Relaxed structures from a DFT study of interstitial H near the interface of Al2O3 on As-terminated In0.5Ga0.5As(001)

They can include metastable forms and reference structures, such as a clean host or a free molecule. Learned potentials proposed many of the starting structures, and made any amorphous part.

A periodic cell (Al58As56Ga24H5In24O81, net moment 1 μB), relaxed in r2SCAN:
248
Lattice="11.849 0 0 0 11.7451 0 -0.5169 -0.4714 31.2563" pbc="T T T"
As 4.043 4.749 0.146
As 0.951 0.67 0.24
As 8.147 7.652 0.272
As 8.386 1.828 0.38
As 10.633 4.723 0.396
H 5.238 5.653 0.394
As 0.632 6.418 0.485
As 3.517 9.331 0.619
As 9.673 9.574 0.647
In 5.92 2.74 1.303
In 5.84 8.667 1.528
In 11.801 2.67 1.576
Ga 2.715 11.448 1.6
Ga 8.703 11.603 1.782
Ga 2.62 5.705 1.87
Ga 9.01 5.818 1.862
In 11.754 8.53 1.876
As 4.216 1.317 2.899
As 7.373 4.257 3.013
As 10.192 1.276 3.21
As 4.219 7.148 3.168
As 7.312 10.097 3.212
As 1.454 4.069 3.274
As 1.454 10.07 3.295
As 10.172 7.189 3.484
Ga 8.741 2.763 4.521
In 5.654 11.611 4.542
Ga 2.947 2.693 4.598
In 5.765 5.616 4.605
Ga 2.858 8.586 4.667
Ga 8.677 8.631 4.72
In 11.709 11.558 4.72
In 11.759 5.578 4.764
As 7.301 1.321 6.032
As 1.546 1.259 6.119
As 10.036 4.171 6.146
As 7.312 7.132 6.134
As 4.173 10.116 6.129
As 4.225 4.162 6.152
As 1.493 7.131 6.162
As 10.111 10.049 6.157
Ga 8.413 11.304 7.29
In -0.04 2.81 7.503
Ga 2.853 5.668 7.588
Ga 8.707 5.7 7.596
In 5.732 8.612 7.599
In 11.716 8.57 7.648
Ga 2.836 11.551 7.632
In 5.788 2.726 7.662
H 9.365 0.742 8.474
As 4.175 1.275 9.129
As 1.47 4.258 9.08
As 7.36 4.256 9.107
As 4.163 7.141 9.081
As 10.07 7.142 9.1
As 1.457 10.087 9.093
As 7.323 10.1 9.104
As 10.356 1.566 9.324
Ga 2.818 2.787 10.55
In 5.788 -0.14 10.622
Ga 8.738 2.906 10.638
In -0.174 5.679 10.562
In 5.736 5.709 10.589
Ga 2.812 8.596 10.552
Ga 8.742 8.653 10.562
In -0.079 11.522 10.643
As 1.439 1.379 12.039
As 7.407 1.391 12.039
As 1.4 7.158 12.017
As 7.328 7.214 12.023
As 4.217 10.035 12.005
As 4.153 4.226 12.076
As 10.125 4.25 12.129
As 10.087 10.137 12.059
Ga 2.842 -0.169 13.335
Ga 8.793 -0.025 13.511
Ga 2.7 5.66 13.5
Ga 8.68 5.737 13.457
In -0.161 8.636 13.523
In -0.136 2.775 13.649
In 5.822 2.83 13.577
In 5.78 8.632 13.62
As 4.169 1.243 14.814
As 1.443 10.248 14.823
As 4.026 7.111 14.944
As 9.992 7.158 14.913
As 7.438 10.272 14.91
As 7.333 4.421 15.073
As 10.14 1.337 15.178
As 1.411 4.252 15.166
Ga 2.865 8.858 16.276
In 5.651 -0.2 16.394
Ga 2.801 2.52 16.429
Ga 8.804 8.795 16.352
Ga 8.708 2.942 16.496
In 11.543 5.787 16.514
In -0.069 -0.237 16.635
In 5.53 5.722 16.597
As 0.777 7.979 17.52
As 6.596 7.981 17.518
H 8.43 0.344 17.764
As 2.134 0.581 17.797
As 7.321 1.379 17.787
As 4.565 3.529 17.771
As 4.671 9.602 17.864
As 10.667 9.472 17.961
As 9.972 4.533 18.257
H 1.114 7.696 18.97
Al 2.995 3.981 19.439
O 9.601 -0.218 19.743
O 1.391 4.693 19.743
O 6.863 5.925 19.831
Al -0.18 3.775 19.867
Al 6.906 7.876 19.917
O -0.019 1.99 19.952
Al 8.617 5.741 19.991
Al 1.558 1.087 20.081
Al 7.447 1.777 20.217
O 6.929 9.652 20.185
O 4.522 0.386 20.313
O 8.758 7.518 20.406
Al 10.389 1.082 20.503
O 9.117 2.367 20.526
Al 8.325 10.701 20.523
O 2.73 2.521 20.616
O 3.803 5.199 20.552
Al 5.625 10.859 20.645
O 6.078 2.827 20.713
Al 4.477 1.997 20.769
Al 5.456 5.781 20.879
O 7.124 0.198 20.971
Al 2.112 5.878 21.031
O 5.436 7.551 21.081
O 1.118 -0.082 21.284
O 2.617 7.557 21.395
O 11.128 3.894 21.59
O 8.722 4.993 21.621
O 0.366 6.427 21.578
Al 9.828 8.28 21.669
O -0.325 8.93 21.836
O 9.111 9.907 21.89
Al 9.312 3.352 22.026
Al 4.125 8.352 22.01
O 4.72 10.07 22.019
O 10.481 0.781 22.281
O 6.213 5.164 22.406
Al 1.063 7.891 22.374
Al 0.625 10.44 22.374
O 4.384 2.702 22.493
Al 6.154 3.365 22.466
O 1.967 4.809 22.496
Al 0.16 5.033 22.62
O 7.771 2.582 22.655
Al 2.701 3.257 22.781
Al 7.895 5.935 22.94
O 9.273 7.198 22.995
O 1.914 9.433 23.025
Al 9.701 10.89 23.239
Al 11.392 1.886 23.336
O 1.221 2.47 23.306
Al 4.77 11.013 23.584
O 10.076 3.036 23.68
O 4.084 7.741 23.71
O 5.862 0.782 23.752
O 11.383 10.76 23.821
O 8.452 0.087 24.037
O 3.51 0.554 24.119
Al 7.429 1.535 24.053
O 1.214 7.324 24.067
O 7.068 7.121 24.198
O 6.095 3.17 24.311
O 11.408 5.211 24.301
O 8.277 4.887 24.406
O 6.115 10.055 24.373
Al 4.618 1.97 24.464
O 9.026 9.494 24.529
O 3.212 3.338 24.623
Al 8.776 7.771 24.619
Al 2.56 8.594 24.554
Al 5.38 7.204 24.774
O 3.742 9.998 24.84
Al 9.933 4.326 24.907
O -0.05 1.427 25.005
Al 7.688 10.504 24.98
Al 1.49 2.424 25.207
Al 6.664 4.609 25.153
O 5.119 5.499 25.284
Al 0.799 6.103 25.299
Al -0.16 -0.255 25.401
Al 2.992 -0.267 25.667
Al 3.585 4.655 25.818
O 7.822 1.664 25.877
O 2.462 5.941 25.912
O 1.33 10.775 25.933
O 9.518 7.013 25.962
Al 5.294 9.876 25.989
O 0.938 3.737 26.209
O 2.428 1.34 26.27
O 4.918 2.019 26.292
O 5.309 8.117 26.296
O 2.206 8.474 26.31
O 9.821 3.472 26.445
O 10.287 0.069 26.477
Al 9.476 1.684 26.616
O 7.076 10.28 26.607
O 6.804 4.077 26.795
Al 6.515 2.319 26.903
O 0.268 6.744 26.864
O 4.389 11.148 26.864
Al 10.569 7.574 27.224
O 11.117 9.276 27.249
Al 1.111 9.588 27.338
Al 3.441 2.076 27.535
O 3.428 3.895 27.454
Al 2.112 7.016 27.458
Al 1.079 3.704 27.952
Al 5.19 7.647 28.029
Al 10.589 10.842 27.985
O 3.802 6.576 28.211
Al 9.66 3.729 28.313
Al 7.649 10.055 28.277
O 9.323 1.961 28.372
Al 6.725 4.873 28.369
O 6.569 6.609 28.408
O 8.355 8.5 28.409
O 0.429 11.156 28.366
O 6.839 2.093 28.608
O 1.79 2.158 28.602
Al 4.715 11.257 28.634
O 11.325 4.137 28.662
O 1.633 5.364 28.658
O 1.741 8.473 28.652
O 9.018 11.135 28.709
O 8.439 4.942 28.769
O 10.322 6.789 28.819
O 4.687 9.19 28.754
O 4.391 1.369 28.876
Al 3.566 4.967 28.979
O 6.505 11.222 29.018
Al 8.416 6.881 29.089
O 5.339 4.18 29.185
O 2.943 11.052 29.169
Al 1.52 0.477 29.345
Al 7.988 0.824 29.279
Al -0.111 5.763 29.333
Al 3.045 9.289 29.567
Al 5.485 2.455 29.775
H 9.529 9.372 30.472

A periodic cell (Al58As56Ga24H5In24O81, charge -1), relaxed in r2SCAN:
248
Lattice="11.849 0 0 0 11.7451 0 -0.5169 -0.4714 31.2563" pbc="T T T"
As 3.932 4.667 0.043
As 0.98 0.6 0.259
As 8.189 7.614 0.299
As 8.771 1.671 0.416
As 10.636 4.705 0.408
H 5.218 5.38 0.403
As 0.624 6.393 0.49
As 3.576 9.354 0.61
As 9.734 9.512 0.681
In 6.335 2.548 1.179
In 11.678 2.556 1.536
In 5.89 8.641 1.516
Ga 2.815 11.484 1.605
Ga 2.619 5.627 1.814
Ga 9.057 5.792 1.909
In -0.031 8.497 1.902
Ga 8.847 11.535 1.874
As 4.367 1.333 2.843
As 7.456 4.191 3.025
As 4.241 7.09 3.112
As 1.441 3.984 3.218
As 7.362 10.052 3.233
As 1.531 10.058 3.285
As 10.262 1.221 3.367
As 10.229 7.17 3.528
Ga 3.016 2.671 4.51
In 5.702 11.592 4.529
Ga 8.781 2.737 4.597
In 5.804 5.572 4.55
Ga 2.914 8.542 4.634
In -0.039 5.502 4.755
Ga 8.726 8.623 4.761
In -0.055 11.466 4.798
As 7.331 1.277 6.041
As 1.647 1.225 6.106
As 4.243 4.144 6.111
As 1.524 7.101 6.14
As 7.352 7.078 6.118
As 4.239 10.067 6.114
As 10.111 4.124 6.216
As 10.106 10.063 6.226
In 0.032 2.693 7.536
Ga 8.643 11.549 7.5
In 5.815 2.713 7.603
Ga 2.877 5.634 7.552
Ga 8.751 5.677 7.591
In 11.717 8.53 7.602
In 5.814 8.592 7.583
Ga 2.937 11.535 7.605
As 9.949 1.412 8.904
As 4.208 7.107 9.046
As 1.545 10.009 9.027
As 4.248 1.251 9.13
As 1.505 4.213 9.074
As 7.348 4.26 9.083
As 10.104 7.117 9.109
As 7.389 10.097 9.074
H 10.4 0.343 9.905
Ga 2.887 2.771 10.514
Ga 8.7 2.834 10.531
In -0.154 5.625 10.54
Ga 2.866 8.529 10.526
Ga 8.761 8.643 10.527
In 5.755 5.701 10.579
In 5.837 11.538 10.605
In 0.227 11.277 10.828
As 1.49 1.409 12.049
As 7.424 1.356 12.027
As 1.419 7.113 11.996
As 7.36 7.199 12.011
As 4.231 10.005 11.993
As 4.183 4.207 12.077
As 10.115 4.165 12.051
As 10.115 10.109 12.071
Ga 2.878 -0.192 13.336
Ga 8.7 5.678 13.404
Ga 8.824 -0.022 13.51
Ga 2.715 5.631 13.489
In -0.137 8.575 13.523
In -0.16 2.763 13.638
In 5.851 2.804 13.562
In 5.8 8.608 13.6
As 4.192 1.229 14.813
As 1.449 10.224 14.803
As 4.036 7.096 14.925
As 9.997 7.105 14.886
As 7.461 10.253 14.888
As 7.348 4.406 15.058
As 10.144 1.329 15.195
As 1.412 4.224 15.151
Ga 2.88 8.846 16.254
Ga 8.813 8.761 16.322
In 5.678 -0.22 16.382
Ga 2.803 2.496 16.422
Ga 8.707 2.942 16.504
In 11.552 5.766 16.507
In 5.539 5.715 16.574
In -0.064 11.481 16.619
As 0.785 7.963 17.504
As 6.604 7.972 17.508
H 8.43 0.358 17.79
As 2.128 0.553 17.785
As 7.313 1.384 17.796
As 4.554 3.543 17.754
As 4.673 9.591 17.844
As 10.666 9.444 17.933
As 9.957 4.552 18.262
H 1.116 7.682 18.956
Al 2.982 4.002 19.42
O 9.606 -0.206 19.744
O 1.377 4.715 19.732
O 6.851 5.947 19.833
O -0.036 2.011 19.933
Al -0.192 3.797 19.866
Al 6.893 7.9 19.913
Al 8.603 5.765 19.999
Al 1.538 1.101 20.055
Al 7.425 1.798 20.23
O 6.919 9.678 20.178
O 4.527 0.402 20.317
O 8.743 7.544 20.407
Al 10.377 1.105 20.504
O 9.096 2.386 20.53
O 2.719 2.52 20.53
O 3.785 5.227 20.533
Al 8.322 10.723 20.52
O 6.051 2.841 20.717
Al 5.628 10.885 20.671
Al 4.445 2.014 20.769
Al 5.437 5.808 20.874
O 7.125 0.216 20.985
Al 2.096 5.906 21.015
O 5.418 7.579 21.073
O 1.091 -0.055 21.274
O 2.603 7.585 21.382
O 11.113 3.915 21.587
O 8.705 5.019 21.629
O 0.347 6.456 21.557
Al 9.808 8.306 21.676
O -0.346 8.957 21.826
O 9.091 9.933 21.897
Al 9.286 3.373 22.032
Al 4.109 8.379 22.01
O 4.711 10.095 22.029
O 10.466 0.816 22.28
O 6.187 5.188 22.398
Al 1.046 7.922 22.357
Al 0.595 10.471 22.372
O 4.338 2.749 22.476
Al 6.119 3.389 22.469
O 1.949 4.853 22.491
Al 0.136 5.069 22.61
O 7.743 2.612 22.662
Al 2.691 3.326 22.852
Al 7.866 5.958 22.95
O 9.246 7.229 23
O 1.891 9.466 23.012
Al 11.376 1.924 23.331
O 1.203 2.525 23.313
Al 9.664 10.915 23.256
Al 4.744 11.048 23.596
O 5.83 0.824 23.749
O 10.053 3.066 23.679
O 4.061 7.766 23.706
O 11.35 10.78 23.821
O 1.191 7.354 24.044
O 8.426 0.132 24.051
O 3.487 0.592 24.129
Al 7.392 1.577 24.075
O 7.036 7.158 24.18
O 6.062 3.2 24.31
O 11.372 5.25 24.283
O 8.245 4.913 24.416
O 6.091 10.106 24.387
Al 4.596 2 24.503
O 8.987 9.535 24.528
O 3.2 3.384 24.644
Al 8.734 7.811 24.618
Al 2.531 8.626 24.552
Al 5.354 7.226 24.775
O 3.712 10.03 24.838
Al 9.909 4.353 24.911
O -0.065 1.446 24.988
Al 7.66 10.553 25.006
Al 1.449 2.455 25.22
Al 6.641 4.616 25.182
O 5.103 5.524 25.302
Al 0.769 6.14 25.281
Al -0.193 -0.227 25.404
Al 2.963 -0.233 25.674
Al 3.559 4.701 25.847
O 7.757 1.682 25.909
O 2.43 5.982 25.889
O 1.302 10.813 25.929
O 9.462 7.06 25.967
Al 5.265 9.906 26.001
O 0.888 3.781 26.194
O 2.401 1.379 26.266
O 4.887 2.079 26.319
O 5.287 8.146 26.285
O 2.168 8.513 26.302
O 9.785 3.495 26.443
O 10.25 0.112 26.467
Al 9.419 1.713 26.635
O 7.041 10.303 26.624
O 6.791 4.091 26.82
O 0.224 6.8 26.818
O 4.368 11.195 26.855
Al 6.474 2.339 26.987
Al 10.534 7.613 27.217
O 11.079 9.318 27.235
Al 1.076 9.631 27.342
O 3.337 3.94 27.469
Al 2.062 7.053 27.452
Al 3.38 2.123 27.554
Al 1.055 3.761 27.942
Al 5.163 7.678 28.021
Al 10.546 10.878 27.98
O 3.764 6.623 28.173
Al 9.629 3.761 28.328
Al 7.607 10.089 28.301
O 9.269 2.003 28.378
Al 6.696 4.91 28.387
O 6.542 6.647 28.409
O 8.318 8.537 28.438
O 0.387 11.198 28.352
O 1.726 2.189 28.59
O 1.569 5.452 28.62
O 1.705 8.514 28.648
Al 4.677 11.311 28.635
O 6.779 2.137 28.702
O 11.295 4.175 28.655
O 4.66 9.227 28.724
O 8.975 11.174 28.685
O 8.415 4.983 28.773
O 10.301 6.829 28.812
O 4.333 1.409 28.869
Al 3.52 5.044 29.001
O 6.463 11.262 29.035
O 5.278 4.245 29.146
Al 8.394 6.914 29.106
O 2.903 11.077 29.142
Al 7.946 0.853 29.329
Al 1.48 0.506 29.352
Al -0.149 5.796 29.351
Al 3.024 9.318 29.558
Al 5.347 2.543 29.835
H 9.569 9.357 30.509

A periodic cell (Al58As56Ga24H5In24O81, charge +1), relaxed in r2SCAN:
248
Lattice="11.849 0 0 0 11.7451 0 -0.5169 -0.4714 31.2563" pbc="T T T"
As 0.939 0.734 0.221
As 7.949 2.074 0.243
As 4.141 4.714 0.206
As 8.125 7.737 0.257
As 10.655 4.837 0.402
H 5.246 5.741 0.402
As 0.676 6.502 0.49
As 3.483 9.349 0.629
As 9.605 9.701 0.635
In 5.807 8.716 1.537
In 11.817 2.758 1.55
Ga 2.668 11.468 1.586
Ga 8.526 0.008 1.732
In 5.726 2.949 1.673
Ga 2.627 5.716 1.899
Ga 9.013 5.94 1.856
In 11.697 8.61 1.873
As 4.114 1.309 3.005
As 10.091 1.392 3.095
As 7.39 4.425 3.109
As 4.196 7.193 3.176
As 7.258 10.174 3.2
As 1.424 4.114 3.296
As 1.414 10.129 3.282
As 10.142 7.287 3.511
Ga 8.7 2.843 4.553
In 11.619 11.632 4.624
In 5.665 11.668 4.621
Ga 2.86 2.725 4.666
In 5.723 5.725 4.69
Ga 2.812 8.634 4.657
Ga 8.654 8.758 4.747
In 11.725 5.643 4.766
As 1.422 1.303 6.121
As 7.335 1.367 6.06
As 4.114 10.171 6.127
As 4.182 4.197 6.163
As 10.021 4.235 6.15
As 1.468 7.178 6.158
As 7.287 7.25 6.171
As 10.089 10.172 6.154
Ga 8.767 -0.045 7.507
In 5.798 2.782 7.637
In 11.673 2.784 7.586
Ga 2.799 5.691 7.589
Ga 8.674 5.754 7.59
In 11.679 8.644 7.601
In 5.64 8.68 7.623
Ga 2.727 11.569 7.611
As 7.539 10.028 8.917
As 4.096 1.349 9.057
As 10.066 1.336 9.069
As 1.399 4.275 9.06
As 7.325 4.31 9.098
As 4.113 7.159 9.088
As 10.075 7.169 9.076
As 1.39 10.125 9.101
H 6.934 11.024 9.902
Ga 2.742 2.83 10.533
Ga 8.714 2.833 10.497
Ga 2.721 8.597 10.527
In 11.646 -0.134 10.558
In 5.694 5.731 10.597
In 11.625 5.676 10.56
Ga 8.773 8.629 10.596
In 5.396 0.154 10.94
As 1.375 1.38 11.997
As 1.345 7.16 12.016
As 7.303 7.217 12.019
As 7.376 1.444 12.056
As 4.112 4.234 12.066
As 10.062 4.187 12.056
As 4.115 9.975 12.054
As 10.072 10.164 12.054
Ga 2.74 -0.17 13.347
Ga 8.655 5.699 13.417
Ga 8.745 -0.039 13.511
Ga 2.661 5.666 13.492
In -0.205 8.644 13.526
In -0.178 2.779 13.621
In 5.783 2.878 13.614
In 5.773 8.62 13.647
As 4.126 1.239 14.791
As 1.389 10.239 14.847
As 3.994 7.106 14.939
As 9.957 7.133 14.883
As 7.398 10.278 14.923
As 1.374 4.249 15.143
As 7.321 4.437 15.087
As 10.11 1.333 15.157
Ga 8.77 8.77 16.333
Ga 2.839 8.854 16.282
In 5.601 -0.193 16.404
Ga 2.768 2.524 16.413
Ga 8.691 2.927 16.494
In 11.515 5.781 16.497
In 5.496 5.722 16.602
In -0.117 -0.235 16.65
As 0.747 7.967 17.512
As 6.569 7.972 17.515
H 8.408 0.319 17.745
As 4.554 3.511 17.744
As 2.112 0.578 17.778
As 7.307 1.363 17.786
As 10.626 9.45 17.944
As 4.647 9.592 17.869
As 9.982 4.504 18.247
H 1.074 7.679 18.963
Al 3.011 3.96 19.438
O 9.618 -0.232 19.734
O 1.409 4.675 19.744
O 6.876 5.907 19.817
Al -0.161 3.757 19.864
Al 6.92 7.858 19.911
O 0.003 1.972 19.957
Al 8.629 5.718 19.973
Al 1.578 1.069 20.077
Al 7.468 1.759 20.219
O 6.946 9.635 20.175
O 4.541 0.362 20.305
O 8.774 7.494 20.395
Al 10.41 1.062 20.499
O 9.142 2.347 20.518
Al 8.346 10.68 20.514
O 2.753 2.499 20.618
O 3.824 5.174 20.55
Al 5.648 10.841 20.646
O 6.09 2.808 20.708
Al 4.496 1.969 20.772
Al 5.475 5.762 20.875
O 7.146 0.177 20.971
Al 2.134 5.853 21.035
O 5.458 7.531 21.083
O 1.152 -0.108 21.277
O 2.641 7.53 21.402
O 11.149 3.881 21.587
O 8.741 4.969 21.599
O 0.39 6.404 21.592
Al 9.857 8.251 21.654
O -0.295 8.906 21.837
O 9.139 9.876 21.874
Al 9.342 3.336 22.015
Al 4.146 8.332 22.01
O 4.745 10.048 22.019
O 10.508 0.752 22.276
O 6.24 5.144 22.402
Al 1.089 7.865 22.386
Al 0.665 10.414 22.367
O 4.406 2.668 22.499
Al 6.177 3.345 22.462
O 1.99 4.777 22.497
O 7.795 2.561 22.633
Al 0.188 5.006 22.627
Al 2.718 3.223 22.779
Al 7.928 5.912 22.919
O 9.301 7.17 22.983
O 1.947 9.407 23.029
Al 9.745 10.853 23.218
Al 11.415 1.853 23.342
O 1.245 2.43 23.316
Al 4.802 10.985 23.584
O 5.898 0.756 23.737
O 10.103 3.011 23.673
O 4.112 7.725 23.713
O 11.422 10.739 23.815
O 8.482 0.03 24.005
Al 7.482 1.486 24.006
O 3.541 0.521 24.119
O 1.241 7.304 24.086
O 7.102 7.078 24.216
O 6.119 3.16 24.308
O -0.398 5.178 24.315
Al 4.645 1.944 24.437
O 8.316 4.864 24.381
O 6.146 10.018 24.371
O 9.071 9.447 24.524
O 3.231 3.307 24.623
Al 8.823 7.725 24.618
Al 2.592 8.573 24.56
Al 5.407 7.193 24.777
O 3.777 9.972 24.85
Al 9.962 4.307 24.9
O -0.038 1.405 25.023
Al 7.729 10.456 24.961
Al 6.688 4.629 25.109
Al 1.523 2.39 25.22
O 5.129 5.488 25.266
Al 0.828 6.085 25.319
Al -0.126 -0.288 25.399
Al 3.028 -0.295 25.672
O 7.908 1.668 25.801
Al 3.618 4.623 25.811
O 2.488 5.902 25.937
O 1.363 10.741 25.934
O 9.582 6.966 25.953
Al 5.332 9.852 25.991
O 0.984 3.69 26.244
O 2.464 1.304 26.285
O 4.951 1.969 26.26
O 5.343 8.093 26.312
O 2.247 8.437 26.319
O 9.867 3.459 26.445
O 10.32 0.027 26.48
Al 9.542 1.664 26.591
O 7.123 10.26 26.598
Al 6.568 2.324 26.763
O 6.827 4.089 26.755
O 0.31 6.701 26.909
O 4.425 11.114 26.879
Al 10.6 7.544 27.238
O 11.157 9.242 27.262
Al 1.149 9.551 27.339
O 3.527 3.855 27.45
Al 3.511 2.035 27.535
Al 2.161 6.981 27.472
Al 1.111 3.654 27.981
Al 5.223 7.616 28.044
Al 10.634 10.815 27.989
O 3.85 6.525 28.246
Al 9.703 3.705 28.295
Al 6.767 4.84 28.35
Al 7.7 10.016 28.262
O 9.391 1.927 28.365
O 6.911 2.02 28.429
O 6.604 6.576 28.424
O 8.413 8.462 28.374
O 0.475 11.124 28.374
O 1.863 2.13 28.619
Al 4.762 11.217 28.644
O 11.361 4.102 28.686
O 1.698 5.288 28.702
O 1.784 8.439 28.66
O 9.062 11.109 28.728
O 8.476 4.906 28.763
O 10.351 6.755 28.832
O 4.719 9.155 28.779
O 4.463 1.336 28.901
Al 3.63 4.89 28.972
O 6.558 11.173 29.016
Al 8.451 6.853 29.087
Al 8.015 0.804 29.202
O 5.434 4.095 29.222
O 2.986 11.034 29.184
Al 1.563 0.455 29.342
Al -0.071 5.735 29.335
Al 3.073 9.27 29.576
Al 5.679 2.351 29.697
H 9.511 9.43 30.463

A periodic cell (Al58As56Ga24H5In24O81, charge +1), relaxed in r2SCAN:
248
Lattice="11.849 0 0 0 11.7451 0 -0.5169 -0.4714 31.2563" pbc="T T T"
As 0.928 0.74 0.22
As 7.955 2.081 0.238
As 4.144 4.721 0.205
As 8.122 7.749 0.255
As 10.656 4.851 0.404
H 5.251 5.747 0.394
As 0.679 6.513 0.486
As 3.474 9.362 0.636
As 9.606 9.711 0.631
In 11.816 2.768 1.549
In 5.803 8.729 1.539
Ga 2.655 11.48 1.593
Ga 8.527 0.02 1.727
In 5.731 2.954 1.666
Ga 2.63 5.729 1.893
Ga 9.014 5.958 1.857
In 11.705 8.626 1.862
As 4.115 1.32 2.996
As 10.093 1.399 3.095
As 7.394 4.431 3.101
As 4.191 7.205 3.174
As 7.257 10.193 3.193
As 1.428 4.127 3.288
As 1.403 10.142 3.296
As 10.149 7.311 3.505
Ga 8.705 2.853 4.548
In 11.591 11.631 4.646
In 5.653 11.672 4.619
Ga 2.867 2.739 4.653
In 5.719 5.726 4.674
Ga 2.815 8.65 4.663
Ga 8.663 8.787 4.738
In 11.735 5.667 4.753
As 7.329 1.378 6.047
As 1.445 1.295 6.096
As 10.036 4.251 6.137
As 7.288 7.266 6.122
As 4.133 10.163 6.136
As 4.179 4.214 6.16
As 1.465 7.197 6.162
As 10.047 10.2 6.197
In -0.126 2.803 7.537
Ga 8.696 5.818 7.531
Ga 8.652 -0.066 7.561
In 5.773 2.761 7.617
Ga 2.805 5.711 7.589
In 5.724 8.713 7.631
In 11.677 8.673 7.6
Ga 2.763 11.592 7.609
As 10.108 1.33 9.014
As 7.311 4.374 9.017
As 4.144 1.314 9.088
As 1.419 4.277 9.061
As 4.136 7.186 9.06
As 10.049 7.222 9.072
As 1.409 10.137 9.096
As 7.345 10.198 9.074
Ga 9.009 3.13 10.21
Ga 2.782 2.809 10.521
In 11.639 5.726 10.526
Ga 2.745 8.6 10.53
Ga 8.696 8.72 10.545
In 11.672 -0.123 10.563
In 5.702 5.77 10.59
In 5.656 11.512 10.558
H 7.929 1.957 11.232
As 1.402 1.386 11.989
As 4.123 4.249 12.043
As 1.357 7.164 12.009
As 7.307 7.251 12.007
As 4.134 9.998 12.013
As 10.086 10.162 12.037
As 10.094 4.229 12.07
As 7.133 1.149 12.277
Ga 2.777 -0.173 13.312
Ga 8.635 5.733 13.407
Ga 2.664 5.663 13.482
In -0.193 8.646 13.515
Ga 8.817 -0.111 13.58
In -0.152 2.756 13.613
In 5.741 8.627 13.621
In 5.713 2.904 13.652
As 4.107 1.224 14.814
As 1.409 10.243 14.824
As 3.993 7.099 14.936
As 9.966 7.132 14.877
As 7.398 10.237 14.943
As 1.379 4.24 15.139
As 7.324 4.435 15.073
As 10.131 1.337 15.171
Ga 2.839 8.851 16.271
In 5.61 -0.202 16.409
Ga 2.754 2.506 16.43
Ga 8.766 8.741 16.352
Ga 8.691 2.931 16.496
In 11.519 5.773 16.49
In 5.492 5.714 16.597
In -0.098 11.49 16.645
As 0.751 7.959 17.503
As 6.562 7.955 17.526
H 8.415 0.325 17.745
As 4.549 3.505 17.742
As 2.115 0.557 17.794
As 7.309 1.364 17.786
As 10.632 9.439 17.945
As 4.644 9.583 17.866
As 9.982 4.505 18.245
H 1.083 7.667 18.952
Al 3.01 3.955 19.44
O 9.616 -0.237 19.734
O 1.407 4.67 19.745
O 6.874 5.899 19.824
Al -0.163 3.752 19.865
Al 6.916 7.852 19.919
O 0 1.967 19.958
Al 8.627 5.714 19.976
Al 1.574 1.063 20.084
Al 7.465 1.756 20.223
O 6.944 9.63 20.177
O 4.541 0.356 20.307
O 8.772 7.49 20.397
Al 10.407 1.057 20.5
O 9.139 2.344 20.518
Al 8.345 10.674 20.514
O 2.751 2.493 20.613
O 3.822 5.169 20.552
O 6.085 2.802 20.71
Al 5.647 10.836 20.651
Al 4.491 1.962 20.776
Al 5.472 5.756 20.879
O 7.146 0.172 20.972
Al 2.131 5.849 21.036
O 5.456 7.525 21.089
O 1.148 -0.109 21.287
O 2.638 7.525 21.404
O 11.147 3.876 21.588
O 8.74 4.965 21.602
O 0.387 6.399 21.592
Al 9.855 8.246 21.656
O -0.298 8.901 21.84
O 9.137 9.872 21.875
Al 9.339 3.332 22.017
Al 4.142 8.327 22.014
O 4.743 10.043 22.022
O 10.503 0.747 22.277
O 6.237 5.138 22.405
Al 1.086 7.86 22.388
Al 0.661 10.409 22.372
O 4.401 2.665 22.5
Al 6.173 3.339 22.464
O 1.988 4.774 22.499
O 7.792 2.556 22.633
Al 0.184 5.002 22.628
Al 2.716 3.223 22.79
Al 7.925 5.907 22.921
O 9.296 7.165 22.984
O 1.945 9.402 23.031
Al 9.741 10.848 23.219
Al 11.412 1.848 23.343
O 1.241 2.429 23.319
Al 4.798 10.98 23.587
O 5.894 0.752 23.737
O 10.101 3.006 23.675
O 4.107 7.72 23.717
O 11.417 10.733 23.817
O 8.477 0.025 24.006
Al 7.479 1.482 24.007
O 3.538 0.517 24.122
O 1.237 7.301 24.087
O 7.098 7.072 24.218
O 6.115 3.155 24.31
O -0.401 5.174 24.316
Al 4.642 1.939 24.44
O 8.312 4.858 24.381
O 6.142 10.014 24.373
O 9.066 9.443 24.526
O 3.228 3.303 24.626
Al 8.819 7.721 24.62
Al 2.588 8.569 24.563
Al 5.404 7.189 24.781
Al 9.959 4.303 24.901
O 3.773 9.968 24.852
O -0.04 1.399 25.023
Al 7.725 10.452 24.964
Al 6.684 4.625 25.11
Al 1.518 2.385 25.224
O 5.125 5.484 25.267
Al 0.823 6.083 25.321
Al -0.13 -0.294 25.402
Al 3.024 -0.3 25.675
O 7.904 1.664 25.801
Al 3.614 4.62 25.814
O 2.482 5.898 25.938
O 1.36 10.735 25.935
O 9.58 6.96 25.953
Al 5.329 9.849 25.994
O 0.978 3.684 26.246
O 2.46 1.299 26.288
O 4.948 1.964 26.262
O 5.339 8.09 26.315
O 2.243 8.432 26.322
O 9.864 3.456 26.446
O 10.315 0.024 26.481
Al 9.538 1.661 26.593
O 7.119 10.258 26.599
Al 6.564 2.321 26.763
O 6.825 4.085 26.755
O 0.305 6.699 26.91
O 4.421 11.11 26.881
Al 10.593 7.542 27.239
O 11.153 9.24 27.261
Al 1.145 9.546 27.341
Al 3.507 2.031 27.538
O 3.523 3.851 27.451
Al 2.156 6.975 27.475
Al 1.106 3.651 27.983
Al 5.218 7.613 28.047
Al 10.63 10.811 27.99
O 3.846 6.52 28.245
Al 9.699 3.702 28.296
Al 6.764 4.838 28.349
Al 7.697 10.012 28.263
O 9.388 1.924 28.366
O 6.908 2.014 28.428
O 6.6 6.575 28.426
O 8.413 8.458 28.368
O 0.47 11.12 28.374
O 1.859 2.127 28.62
Al 4.758 11.212 28.647
O 11.357 4.099 28.688
O 1.693 5.286 28.7
O 1.78 8.435 28.663
O 9.057 11.106 28.727
O 8.472 4.904 28.763
O 10.346 6.753 28.832
O 4.712 9.152 28.784
O 4.46 1.332 28.903
Al 3.627 4.886 28.973
O 6.553 11.167 29.019
Al 8.447 6.852 29.089
Al 8.012 0.8 29.203
O 5.432 4.09 29.219
O 2.98 11.032 29.183
Al 1.557 0.453 29.344
Al -0.076 5.733 29.335
Al 3.066 9.269 29.581
Al 5.677 2.348 29.697
H 9.507 9.439 30.456
